Relaxed crystal structures

Na2SeO3 (P21/c), relaxed in r2SCAN+rVV10:
{"group": "P2_1/c", "cell": {"a": 4.824, "b": 9.892, "c": 6.733, "beta": 91.6}, "sites": [["Na", "4e", 0.2403, 0.0874, 0.1496], ["Na", "4e", 0.2574, 0.7483, 0.0877], ["Se", "4e", 0.2738, 0.0829, 0.6842], ["O", "4e", 0.2183, 0.2104, 0.8513], ["O", "4e", 0.2524, 0.5588, 0.3305], ["O", "4e", 0.3772, 0.5987, 0.8397]]}

Si(SeO3)2 (P-3), relaxed in r2SCAN:
{"group": "P-3", "cell": {"a": 4.743, "c": 6.142}, "sites": [["Si", "1a", 0, 0, 0], ["Se", "2d", "1/3", "2/3", 0.2804], ["O", "6g", 0.287, 0.3173, 0.1702]]}

NaSc(SeO3)2 (P-3), relaxed in r2SCAN+rVV10:
{"group": "P-3", "cell": {"a": 5.375, "c": 6.08}, "sites": [["Sc", "1a", 0, 0, 0], ["Na", "1b", 0, 0, 0.5], ["Se", "2d", "1/3", "2/3", 0.3273], ["O", "6g", 0.2374, 0.3431, 0.2151]]}

Si(SeO3)2 (P21/c), relaxed in r2SCAN:
{"group": "P2_1/c", "cell": {"a": 4.546, "b": 7.852, "c": 6.656, "beta": 113.73}, "sites": [["Si", "2a", 0, 0, 0], ["Se", "4e", 0.3625, 0.1453, 0.6875], ["O", "4e", 0.0827, 0.0615, 0.7656], ["O", "4e", 0.2845, 0.1397, 0.1857], ["O", "4e", 0.3002, 0.6601, 0.571]]}

CaSeO3 (Pnma), relaxed in r2SCAN+rVV10:
{"group": "Pnma", "cell": {"a": 6.381, "b": 8.278, "c": 5.361}, "sites": [["Ca", "4b", 0, 0, 0.5], ["Se", "4c", 0.0257, 0.25, 0.9838], ["O", "4c", 0.0798, 0.25, 0.2957], ["O", "8d", 0.1711, 0.0916, 0.8721]]}
